Relaxed structures from a DFT study of interstitial Al at the 90° Shockley partial in Si (Fd-3m)

They can include metastable forms and reference structures, such as a clean host or a free molecule. Learned potentials proposed many of the starting structures, and made any amorphous part.

The defect in the dipole's cell (AlSi576, charge +1), relaxed in r2SCAN:
577
Lattice="18.8602 -18.9094 0.0129 21.0645 18.9094 -0.0214 0 0 15.3992" pbc="T T T"
Si 19.645 -16.15 0.017
Si 21.832 -15.347 0.019
Si 15.076 -12.996 0.012
Si 21.74 -12.99 0.014
Si 17.296 -12.204 0.016
Si 23.925 -12.161 0.013
Si 10.558 -9.847 0.014
Si 17.259 -9.84 0.013
Si 23.899 -9.819 0.01
Si 19.484 -9.059 0.013
Si 19.506 -6.702 0.014
Si 26.127 -6.698 0.003
Si 8.26 -5.882 0.009
Si 15.071 -5.893 0.006
Si 21.731 -5.92 0.012
Si 28.343 -5.935 0.023
Si 21.817 -3.567 0.015
Si 28.391 -3.589 0.033
Si 15.164 -3.528 0.006
Si 3.683 -2.757 0.019
Si 17.437 -2.756 0.008
Si 24.044 -2.796 0.012
Si 17.726 -0.407 0.016
Si 1.088 0.397 0.028
Si 19.961 0.399 -0.001
Si 20.249 2.747 0.01
Si 34.029 2.703 0.006
Si 7.34 2.791 0.002
Si 13.741 2.895 0.018
Si 22.498 3.544 0.01
Si 29.316 3.504 0.043
Si 36.237 3.55 0
Si 15.95 3.605 0.01
Si 16.014 5.94 0.011
Si 22.613 5.903 0.006
Si 29.376 5.908 0.019
Si 18.225 6.709 0.005
Si 24.856 6.681 0.006
Si 31.633 6.667 -0.004
Si 24.892 9.048 0.003
Si 11.644 9.063 -0.008
Si 18.249 9.054 0.006
Si 13.85 9.823 0.026
Si 20.456 9.847 -0.001
Si 27.126 9.831 0.013
Si 20.425 12.203 -0.004
Si 27.104 12.207 0.001
Si 16.029 12.929 -0.011
Si 22.633 12.994 -0.006
Si 22.541 15.352 -0.008
Si 18.117 16.13 -0.012
Si 30.609 -2.862 0.142
Si 3.353 -0.398 0.08
Si 7.63 0.428 0.072
Si 13.831 12.156 0.057
Si 13.344 0.613 0.265
Si 31.207 -0.633 0.651
Si 11.132 0.618 1.257
Si 33.401 -0.614 1.675
Si 11.718 -3.423 1.807
Si 10.576 2.869 1.762
Si 16.33 -16.146 1.94
Si 18.53 -15.344 1.943
Si 18.425 -12.989 1.938
Si 25.025 -12.958 1.924
Si 13.905 -12.252 1.936
Si 20.632 -12.2 1.937
Si 13.895 -9.859 1.929
Si 20.595 -9.845 1.934
Si 27.187 -9.818 1.909
Si 16.134 -9.063 1.94
Si 29.405 -9.095 1.927
Si 9.432 -9.039 1.943
Si 22.803 -9.048 1.937
Si 29.402 -6.774 1.935
Si 16.163 -6.687 1.943
Si 22.826 -6.7 1.935
Si 9.435 -6.634 1.93
Si 18.408 -5.911 1.941
Si 25.042 -5.924 1.929
Si 11.687 -5.822 1.87
Si 25.12 -3.576 1.932
Si 4.836 -3.534 1.948
Si 18.505 -3.547 1.946
Si 33.765 -2.908 1.928
Si 20.753 -2.757 1.94
Si 14.054 -2.701 1.911
Si 27.564 -0.452 1.872
Si 20.992 -0.402 1.937
Si 23.241 0.396 1.914
Si 37.723 0.404 1.916
Si 23.592 2.738 1.929
Si 4.077 2.761 1.934
Si 16.961 2.755 1.94
Si 32.748 3.393 1.918
Si 19.187 3.546 1.938
Si 25.887 3.491 1.932
Si 6.228 3.609 1.905
Si 12.71 3.731 1.924
Si 32.729 5.809 1.917
Si 19.295 5.9 1.932
Si 25.984 5.87 1.917
Si 12.734 6.038 1.933
Si 14.949 6.738 1.937
Si 21.518 6.697 1.931
Si 8.343 6.769 1.863
Si 28.264 9.039 1.94
Si 14.955 9.066 1.947
Si 21.555 9.056 1.928
Si 17.155 9.843 1.931
Si 23.78 9.846 1.926
Si 17.123 12.184 1.929
Si 23.757 12.211 1.923
Si 19.314 12.985 1.922
Si 25.98 13.009 1.926
Si 19.22 15.335 1.915
Si 21.403 16.141 1.915
Si 21.092 18.501 1.926
Si 31.595 -6.009 2.017
Si 27.337 -2.81 1.952
Si 7.059 -2.705 1.956
Si 14.523 -0.372 2.012
Si 4.482 0.414 2
Si 16.74 0.401 1.966
Si 30.393 2.648 2.008
Si 28.244 6.643 1.966
Si 31.583 -3.681 2.085
Si 6.794 -0.339 2.107
Si 29.808 0.317 2.302
Si 11.231 -0.341 3.464
Si 34.274 0.344 3.69
Si 9.467 3.685 3.696
Si 26.089 -9.072 3.842
Si 12.777 -9.032 3.846
Si 12.79 -6.632 3.825
Si 10.658 -2.648 3.755
Si 24.282 -0.413 3.831
Si 36.583 -0.419 3.785
Si 1.11 0.405 3.846
Si 26.498 0.378 3.779
Si 33.991 2.707 3.825
Si 13.682 2.784 3.83
Si 36.216 3.535 3.832
Si 9.45 6.01 3.766
Si 24.873 6.682 3.844
Si 24.91 9.059 3.845
Si 20.417 12.192 3.848
Si 27.147 12.256 3.847
Si 22.623 12.984 3.846
Si 22.524 15.34 3.84
Si 18.116 16.143 3.837
Si 19.651 -16.146 3.868
Si 21.835 -15.342 3.87
Si 15.069 -13.009 3.857
Si 21.736 -12.992 3.863
Si 17.292 -12.213 3.861
Si 23.927 -12.195 3.859
Si 10.548 -9.87 3.861
Si 23.889 -9.853 3.858
Si 17.263 -9.848 3.86
Si 19.488 -9.062 3.86
Si 19.517 -6.702 3.86
Si 26.09 -6.745 3.854
Si 28.305 -6.04 3.854
Si 15.051 -5.871 3.866
Si 21.742 -5.909 3.859
Si 8.323 -5.803 3.864
Si 28.326 -3.732 3.865
Si 21.84 -3.554 3.857
Si 34.827 -3.619 3.884
Si 15.121 -3.494 3.873
Si 8.311 -3.388 3.854
Si 3.658 -2.767 3.864
Si 24.068 -2.766 3.854
Si 17.412 -2.745 3.873
Si 3.34 -0.406 3.87
Si 17.7 -0.395 3.934
Si 13.427 0.426 3.904
Si 19.963 0.398 3.894
Si 20.259 2.747 3.863
Si 26.978 2.7 3.878
Si 7.295 2.894 3.857
Si 22.509 3.543 3.857
Si 15.898 3.554 3.861
Si 29.361 5.817 3.906
Si 15.991 5.905 3.861
Si 22.624 5.905 3.851
Si 31.612 6.634 3.851
Si 18.207 6.686 3.856
Si 11.642 6.775 3.853
Si 18.238 9.035 3.852
Si 11.638 9.094 3.86
Si 13.856 9.818 3.877
Si 20.446 9.836 3.853
Si 27.148 9.864 3.857
Si 13.843 12.141 3.908
Si 16.024 12.95 3.862
Si 30.462 -2.873 4.018
Si 29.318 3.412 3.968
Si 7.705 0.604 4.123
Si 29.897 -0.631 4.552
Si 9.907 0.609 5.125
Si 27.683 -0.618 5.525
Si 10.444 2.853 5.629
Si 11.707 -3.435 5.74
Si 33.421 -0.436 5.712
Si 37.707 0.396 5.705
Si 8.357 6.749 5.716
Si 21.111 18.508 5.742
Si 16.303 -16.155 5.784
Si 18.511 -15.356 5.79
Si 18.415 -12.997 5.789
Si 25.024 -12.944 5.797
Si 13.943 -12.206 5.782
Si 20.624 -12.208 5.789
Si 20.587 -9.853 5.788
Si 13.916 -9.83 5.77
Si 27.194 -9.828 5.762
Si 22.795 -9.061 5.782
Si 29.398 -9.063 5.795
Si 9.43 -9.048 5.788
Si 16.151 -9.048 5.782
Si 16.179 -6.681 5.78
Si 22.814 -6.715 5.785
Si 29.395 -6.741 5.803
Si 9.434 -6.647 5.785
Si 31.601 -6.002 5.84
Si 18.423 -5.907 5.784
Si 25.025 -5.946 5.779
Si 11.68 -5.832 5.764
Si 4.821 -3.551 5.78
Si 25.084 -3.611 5.784
Si 18.527 -3.549 5.783
Si 27.293 -2.9 5.771
Si 20.777 -2.754 5.785
Si 33.707 -2.798 5.781
Si 7.029 -2.708 5.77
Si 14.013 -2.696 5.822
Si 21.057 -0.405 5.797
Si 4.322 0.409 5.821
Si 23.299 0.401 5.783
Si 16.947 2.749 5.79
Si 23.595 2.75 5.784
Si 4.081 2.773 5.782
Si 19.181 3.539 5.784
Si 25.868 3.527 5.785
Si 32.861 3.51 5.781
Si 6.237 3.631 5.801
Si 12.656 3.586 5.756
Si 12.701 5.932 5.764
Si 19.293 5.896 5.78
Si 25.973 5.893 5.778
Si 32.787 5.883 5.772
Si 14.914 6.696 5.785
Si 21.521 6.688 5.777
Si 28.23 6.659 5.804
Si 14.936 9.036 5.798
Si 21.556 9.048 5.775
Si 28.26 9.047 5.783
Si 17.145 9.813 5.777
Si 23.781 9.832 5.772
Si 17.125 12.154 5.773
Si 23.753 12.197 5.767
Si 19.309 12.985 5.77
Si 25.973 12.994 5.77
Si 19.222 15.342 5.765
Si 21.409 16.145 5.765
Si 31.58 -3.678 5.891
Si 6.529 -0.374 5.883
Si 16.575 0.408 5.856
Si 30.639 2.676 5.88
Si 14.255 -0.334 5.953
Si 31.239 0.371 6.17
Si 9.813 -0.373 7.309
Si 26.768 0.335 7.548
Si 10.407 -2.681 7.597
Si 34.525 0.37 7.598
Si 9.463 3.678 7.589
Si 9.441 6 7.643
Si 19.645 -16.149 7.716
Si 21.832 -15.347 7.718
Si 15.075 -12.995 7.712
Si 21.74 -12.99 7.714
Si 17.296 -12.201 7.715
Si 23.925 -12.16 7.713
Si 10.551 -9.864 7.715
Si 17.263 -9.836 7.713
Si 23.899 -9.819 7.71
Si 12.786 -9.052 7.697
Si 19.489 -9.052 7.713
Si 26.106 -9.038 7.688
Si 12.814 -6.666 7.675
Si 19.518 -6.692 7.714
Si 26.126 -6.698 7.704
Si 8.26 -5.884 7.709
Si 15.069 -5.896 7.706
Si 21.746 -5.903 7.712
Si 28.338 -5.93 7.724
Si 28.385 -3.585 7.733
Si 34.814 -3.638 7.68
Si 8.185 -3.51 7.698
Si 15.165 -3.53 7.706
Si 21.85 -3.544 7.714
Si 3.683 -2.756 7.718
Si 17.439 -2.757 7.709
Si 24.085 -2.755 7.707
Si 17.736 -0.407 7.718
Si 24.447 -0.413 7.652
Si 36.733 -0.413 7.659
Si 1.091 0.398 7.726
Si 19.977 0.396 7.703
Si 20.256 2.745 7.71
Si 27.023 2.694 7.668
Si 34.02 2.705 7.708
Si 7.34 2.791 7.702
Si 13.739 2.896 7.719
Si 29.331 3.434 7.739
Si 22.506 3.541 7.71
Si 15.948 3.607 7.71
Si 36.229 3.55 7.701
Si 29.364 5.83 7.718
Si 16.013 5.942 7.71
Si 22.617 5.9 7.706
Si 31.612 6.644 7.696
Si 11.644 6.743 7.685
Si 18.225 6.709 7.705
Si 24.861 6.678 7.706
Si 24.894 9.044 7.702
Si 11.641 9.066 7.693
Si 18.249 9.053 7.704
Si 13.848 9.824 7.723
Si 20.457 9.847 7.699
Si 27.13 9.825 7.711
Si 20.426 12.202 7.695
Si 27.105 12.202 7.699
Si 16.023 12.937 7.687
Si 22.634 12.993 7.693
Si 22.542 15.352 7.69
Si 18.11 16.132 7.686
Si 3.355 -0.398 7.779
Si 7.63 0.429 7.771
Si 13.828 12.156 7.753
Si 30.599 -2.855 7.85
Si 13.34 0.614 7.965
Si 31.147 -0.615 8.352
Si 11.129 0.618 8.957
Si 33.349 -0.612 9.354
Si 11.717 -3.424 9.506
Si 10.575 2.869 9.462
Si 16.331 -16.146 9.636
Si 18.531 -15.343 9.641
Si 18.427 -12.987 9.637
Si 25.025 -12.958 9.624
Si 13.901 -12.253 9.636
Si 20.633 -12.197 9.637
Si 13.894 -9.861 9.629
Si 20.599 -9.841 9.634
Si 27.186 -9.817 9.61
Si 16.134 -9.062 9.639
Si 29.402 -9.091 9.629
Si 9.432 -9.04 9.641
Si 22.807 -9.041 9.636
Si 29.398 -6.77 9.637
Si 16.166 -6.686 9.642
Si 22.834 -6.691 9.635
Si 9.435 -6.636 9.629
Si 18.413 -5.908 9.64
Si 25.05 -5.908 9.629
Si 11.686 -5.823 9.569
Si 25.14 -3.557 9.634
Si 4.836 -3.534 9.646
Si 18.516 -3.544 9.644
Si 33.756 -2.902 9.623
Si 20.768 -2.753 9.636
Si 14.053 -2.701 9.609
Si 21.046 -0.402 9.623
Si 27.616 -0.426 9.595
Si 23.322 0.388 9.581
Si 37.726 0.405 9.604
Si 23.618 2.738 9.624
Si 4.078 2.761 9.633
Si 16.962 2.756 9.638
Si 32.739 3.388 9.625
Si 19.189 3.545 9.635
Si 25.909 3.495 9.614
Si 6.228 3.609 9.605
Si 12.708 3.732 9.623
Si 32.726 5.803 9.617
Si 19.296 5.9 9.63
Si 25.989 5.87 9.621
Si 12.733 6.039 9.632
Si 14.948 6.739 9.635
Si 21.521 6.695 9.629
Si 8.342 6.769 9.564
Si 28.268 9.03 9.636
Si 14.954 9.066 9.644
Si 21.556 9.055 9.626
Si 17.155 9.843 9.628
Si 23.781 9.844 9.624
Si 17.123 12.184 9.622
Si 23.758 12.209 9.622
Si 19.314 12.985 9.62
Si 25.98 13.009 9.623
Si 19.219 15.336 9.609
Si 21.403 16.141 9.612
Si 21.093 18.501 9.62
Si 31.595 -6.019 9.717
Si 27.357 -2.782 9.661
Si 7.058 -2.705 9.655
Si 14.523 -0.372 9.709
Si 4.483 0.415 9.7
Si 16.739 0.402 9.661
Si 30.39 2.651 9.725
Si 28.251 6.629 9.657
Si 31.584 -3.697 9.774
Si 6.795 -0.339 9.807
Si 29.818 0.345 10.003
Si 11.23 -0.341 11.163
Si 34.285 0.339 11.353
Si 9.467 3.685 11.396
Si 26.09 -9.066 11.542
Si 12.778 -9.03 11.545
Si 12.791 -6.63 11.524
Si 10.658 -2.648 11.454
Si 24.303 -0.409 11.544
Si 36.59 -0.418 11.473
Si 1.109 0.405 11.543
Si 26.521 0.385 11.49
Si 33.998 2.701 11.518
Si 13.682 2.784 11.528
Si 22.516 3.538 11.546
Si 36.22 3.532 11.531
Si 22.627 5.902 11.55
Si 9.449 6.009 11.465
Si 31.613 6.638 11.55
Si 24.874 6.684 11.543
Si 18.239 9.035 11.549
Si 24.91 9.06 11.545
Si 27.148 9.865 11.549
Si 20.417 12.192 11.546
Si 27.146 12.256 11.543
Si 22.623 12.983 11.544
Si 22.523 15.34 11.538
Si 18.12 16.143 11.532
Si 19.652 -16.146 11.566
Si 21.836 -15.341 11.569
Si 15.07 -13.011 11.555
Si 21.737 -12.991 11.562
Si 17.293 -12.213 11.56
Si 23.928 -12.192 11.558
Si 10.55 -9.867 11.561
Si 17.264 -9.848 11.558
Si 23.891 -9.849 11.557
Si 19.489 -9.061 11.559
Si 19.52 -6.701 11.559
Si 26.093 -6.737 11.555
Si 28.306 -6.028 11.56
Si 15.052 -5.87 11.564
Si 21.745 -5.906 11.559
Si 8.323 -5.802 11.562
Si 28.332 -3.716 11.572
Si 21.846 -3.551 11.558
Si 34.835 -3.627 11.565
Si 15.122 -3.493 11.57
Si 8.311 -3.387 11.553
Si 3.658 -2.767 11.562
Si 24.074 -2.76 11.555
Si 17.414 -2.744 11.567
Si 3.34 -0.406 11.568
Si 17.709 -0.394 11.621
Si 13.426 0.426 11.601
Si 19.977 0.396 11.57
Si 20.264 2.746 11.557
Si 26.982 2.708 11.575
Si 7.294 2.893 11.557
Si 15.898 3.554 11.558
Si 29.362 5.829 11.614
Si 15.991 5.906 11.56
Si 18.207 6.686 11.553
Si 11.641 6.774 11.553
Si 11.638 9.094 11.559
Si 13.857 9.814 11.577
Si 20.446 9.836 11.551
Si 13.846 12.136 11.606
Si 16.027 12.944 11.556
Si 30.482 -2.883 11.712
Si 29.317 3.43 11.668
Si 7.704 0.604 11.823
Si 29.957 -0.63 12.199
Si 9.907 0.609 12.825
Si 27.706 -0.575 13.26
Si 10.444 2.853 13.329
Si 11.708 -3.433 13.439
Si 33.509 -0.471 13.391
Si 37.709 0.395 13.399
Si 8.357 6.749 13.415
Si 21.112 18.508 13.44
Si 16.308 -16.156 13.482
Si 18.515 -15.356 13.49
Si 18.417 -12.997 13.488
Si 25.024 -12.944 13.497
Si 13.947 -12.207 13.48
Si 20.625 -12.207 13.488
Si 20.588 -9.851 13.487
Si 13.916 -9.829 13.469
Si 27.195 -9.828 13.461
Si 22.797 -9.058 13.481
Si 29.4 -9.065 13.494
Si 9.431 -9.043 13.486
Si 16.151 -9.049 13.481
Si 16.177 -6.682 13.478
Si 22.817 -6.711 13.485
Si 29.399 -6.743 13.501
Si 9.434 -6.643 13.484
Si 31.607 -6.009 13.541
Si 18.421 -5.909 13.482
Si 25.029 -5.935 13.481
Si 11.681 -5.83 13.462
Si 4.82 -3.551 13.479
Si 25.091 -3.596 13.487
Si 18.522 -3.55 13.48
Si 27.306 -2.874 13.485
Si 20.769 -2.757 13.481
Si 33.731 -2.829 13.475
Si 7.029 -2.708 13.47
Si 14.014 -2.694 13.519
Si 21.034 -0.405 13.488
Si 4.321 0.408 13.52
Si 16.579 0.408 13.547
Si 23.264 0.401 13.469
Si 16.948 2.749 13.486
Si 23.584 2.747 13.485
Si 4.081 2.772 13.482
Si 19.183 3.539 13.478
Si 25.855 3.532 13.471
Si 32.879 3.51 13.479
Si 6.237 3.631 13.501
Si 12.657 3.585 13.455
Si 12.702 5.93 13.463
Si 19.293 5.897 13.478
Si 25.972 5.899 13.482
Si 32.789 5.887 13.469
Si 14.915 6.695 13.486
Si 21.52 6.688 13.474
Si 28.225 6.681 13.499
Si 14.938 9.034 13.499
Si 21.555 9.048 13.473
Si 28.256 9.062 13.482
Si 17.147 9.811 13.476
Si 23.78 9.834 13.471
Si 17.127 12.152 13.47
Si 23.752 12.199 13.467
Si 19.31 12.984 13.469
Si 25.973 12.994 13.468
Si 19.223 15.341 13.462
Si 21.41 16.145 13.464
Si 31.595 -3.686 13.585
Si 6.528 -0.374 13.583
Si 14.258 -0.333 13.648
Si 30.636 2.692 13.578
Si 31.338 0.358 13.813
Si 9.813 -0.372 15.01
Al 29.107 0.849 15.157
Si 10.408 -2.68 15.296
Si 26.565 0.306 15.253
Si 34.545 0.372 15.3
Si 9.464 3.677 15.288
Si 9.441 5.999 15.342
Si 12.792 -9.043 15.396
Si 26.107 -9.038 15.386
Si 12.816 -6.66 15.374
Si 34.825 -3.648 15.386
Si 8.185 -3.509 15.398
Si 24.278 -0.459 15.387
Si 36.749 -0.414 15.363
Si 26.99 2.712 15.37
Si 11.646 6.741 15.383
